Relaxed structures: P-3m1 TiTe2(0001) on P3121 Te(10-10)

12 cells of TiTe2(0001) on 6 of Te(10-10), with [1-210] along [0001]; the film is strained by +4.9% and +2.3% in the plane and −4.4% along its normal. The learned potential PET-MAD placed the film on the substrate, for up to three pairs of terminations. DFT then relaxed up to 6 Å on each side of the interface, with the rest of the substrate held and the rest of the film rigid, and the same atoms of each slab alone.

The strained slab of P-3m1 TiTe2(0001) alone (48 Te and 24 Ti atoms), relaxed in r2SCAN+rVV10:
72
Lattice="0 11.9007 0 -13.3997 0 0 0 0 23.04" pbc="T T F"
Te -12.72 0.56 6.592
Te -6.02 0.561 6.592
Te -9.37 2.544 6.592
Te -2.67 2.544 6.592
Te -12.72 4.527 6.592
Te -6.02 4.527 6.592
Te -9.37 6.511 6.592
Te -2.67 6.511 6.592
Te -12.72 8.494 6.592
Te -6.02 8.494 6.592
Te -9.37 10.478 6.592
Te -2.67 10.477 6.592
Ti -10.473 0.562 8.242
Ti -3.773 0.561 8.242
Ti -7.122 2.543 8.242
Ti -0.423 2.543 8.242
Ti -10.473 4.528 8.242
Ti -3.773 4.529 8.242
Ti -7.122 6.51 8.242
Ti -0.422 6.51 8.242
Ti -10.472 8.495 8.242
Ti -3.772 8.495 8.242
Ti -7.123 10.477 8.242
Ti -0.422 10.477 8.242
Te -8.227 0.561 9.874
Te -1.527 0.561 9.874
Te -11.577 2.544 9.874
Te -4.877 2.544 9.874
Te -8.227 4.528 9.874
Te -1.527 4.528 9.874
Te -11.577 6.511 9.874
Te -4.877 6.511 9.874
Te -8.227 8.494 9.874
Te -1.527 8.494 9.874
Te -11.576 10.478 9.874
Te -4.877 10.478 9.874
Te -12.662 0.565 13.03
Te -5.962 0.565 13.03
Te -9.312 2.549 13.03
Te -2.612 2.549 13.03
Te -12.662 4.532 13.03
Te -5.962 4.532 13.03
Te -9.312 6.516 13.03
Te -2.612 6.516 13.03
Te -12.662 8.499 13.03
Te -5.962 8.499 13.03
Te -9.312 10.482 13.03
Te -2.612 10.482 13.03
Ti -10.42 0.554 14.673
Ti -3.72 0.554 14.673
Ti -7.07 2.538 14.673
Ti -0.37 2.538 14.673
Ti -10.42 4.521 14.673
Ti -3.72 4.521 14.673
Ti -7.07 6.505 14.673
Ti -0.37 6.505 14.673
Ti -10.42 8.488 14.673
Ti -3.72 8.488 14.673
Ti -7.07 10.471 14.673
Ti -0.37 10.471 14.673
Te -8.173 0.566 16.316
Te -1.473 0.566 16.316
Te -11.523 2.55 16.316
Te -4.823 2.55 16.316
Te -8.173 4.533 16.316
Te -1.473 4.533 16.316
Te -11.523 6.516 16.316
Te -4.823 6.516 16.316
Te -8.173 8.5 16.316
Te -1.473 8.5 16.316
Te -11.523 10.483 16.316
Te -4.823 10.483 16.316
